Relaxed structures from a DFT study of one Ga atom on free-standing monolayer h-BN with a six-atom hole (one ring)

They can include metastable forms and reference structures, such as a clean host or a free molecule. Learned potentials proposed many of the starting structures, and made any amorphous part.

A slab (B33GaN33, net moment 1 μB), relaxed in r2SCAN+rVV10:
67
Lattice="14.9964 0 0 -7.4982 12.9873 0 0 0 14" pbc="T T F"
N 3.746 0.672 6.991
N 6.243 0.688 7.003
N 8.727 0.688 7.013
N 11.207 0.671 7.019
B 5.006 1.414 6.989
B 7.485 1.414 6.999
B 9.945 1.419 7.007
B 2.592 1.458 6.978
B 12.188 1.575 7.004
N 0.002 2.809 6.985
N 2.491 2.84 6.974
N 4.995 2.853 6.974
N 7.49 2.859 6.981
N 9.984 2.862 6.99
N 12.505 2.874 6.989
B 1.188 3.54 6.983
B -1.162 3.55 6.99
B 3.749 3.583 6.973
B 6.243 3.585 6.973
B 8.731 3.588 6.98
B 11.222 3.605 6.987
N -1.239 5.01 6.998
N 1.254 5.008 6.992
N 3.752 5.02 6.976
N 6.247 5.026 6.966
N 8.744 5.026 6.972
N 11.248 5.024 6.986
B -2.477 5.731 6.998
B 0.011 5.732 7.003
B 2.493 5.739 6.99
B 9.996 5.745 6.981
B 4.998 5.756 6.972
B 7.493 5.752 6.968
N -2.487 7.172 7.009
N 0.01 7.178 7.018
N 2.509 7.185 7.003
N 5.01 7.2 6.979
N 7.502 7.195 6.969
N 10.005 7.181 6.986
B -3.732 7.892 7.003
B -1.234 7.895 7.022
B 1.258 7.902 7.019
B 3.756 7.929 6.996
B 6.255 7.933 6.975
B 8.757 7.898 6.979
N -3.727 9.331 7.013
N -1.237 9.339 7.032
N 1.255 9.342 7.031
N 8.767 9.347 6.983
N 3.764 9.363 7.008
N 6.275 9.39 6.979
B 7.521 10.035 6.975
B -4.96 10.069 7.002
B -2.48 10.057 7.024
B 0.012 10.06 7.034
B 2.509 10.067 7.024
B 5.005 10.173 7.001
N -4.963 11.491 7.009
N -2.485 11.503 7.021
N 0.002 11.507 7.031
N 2.491 11.508 7.029
N 5.027 11.564 7.016
Ga -6.747 12.136 6.972
B -3.745 12.199 7.008
B -1.242 12.225 7.019
B 1.254 12.219 7.026
B 3.794 12.164 7.023

A slab (B33GaN33, net moment 1 μB), relaxed in r2SCAN+rVV10:
67
Lattice="14.9964 0 0 -7.4982 12.9873 0 0 0 14" pbc="T T F"
N 3.758 0.703 7.009
N 6.253 0.714 7.024
N 8.741 0.716 7.035
N 11.232 0.702 7.036
B 2.539 1.439 7.005
B 5.007 1.437 7.014
B 7.492 1.44 7.023
B 9.958 1.448 7.026
B 12.199 1.627 7.015
N -0.032 2.834 6.992
N 2.474 2.841 7.003
N 4.988 2.874 7.008
N 7.488 2.884 7.007
N 9.983 2.892 7.002
N 12.491 2.928 6.991
B 1.161 3.548 6.997
B -1.169 3.601 6.986
B 3.726 3.586 7.004
B 6.234 3.604 7.001
B 8.727 3.614 6.994
B 11.212 3.647 6.986
N 1.242 5.028 6.998
N 3.739 5.03 7.001
N 6.24 5.046 6.989
N -1.252 5.058 6.98
N 8.737 5.054 6.974
N 11.236 5.067 6.968
B -2.486 5.774 6.972
B 0.005 5.763 6.992
B 2.481 5.752 7.003
B 4.983 5.763 6.995
B 7.485 5.77 6.976
B 9.986 5.78 6.965
N -2.496 7.214 6.974
N 0.006 7.211 6.999
N 2.501 7.204 7.011
N 4.997 7.21 6.995
N 7.495 7.217 6.969
N 9.995 7.219 6.958
B -3.739 7.932 6.968
B -1.238 7.929 6.993
B 1.255 7.929 7.014
B 3.745 7.94 7.009
B 6.24 7.931 6.984
B 8.747 7.927 6.962
N -3.736 9.369 6.976
N -1.238 9.371 7.007
N 1.257 9.372 7.028
N 3.758 9.38 7.02
N 6.254 9.392 6.99
N 8.759 9.389 6.965
B 7.502 9.996 6.98
B -4.969 10.113 6.973
B -2.481 10.089 6.997
B 0.014 10.09 7.025
B 2.51 10.094 7.032
B 4.997 10.17 7.013
N -4.965 11.522 6.982
N -2.476 11.531 7.009
N 0.014 11.537 7.035
N 2.51 11.538 7.042
N 5.037 11.563 7.024
B -3.732 12.23 7
B 1.267 12.249 7.04
B 3.813 12.2 7.035
B -1.232 12.255 7.025
Ga -6.415 12.743 6.995
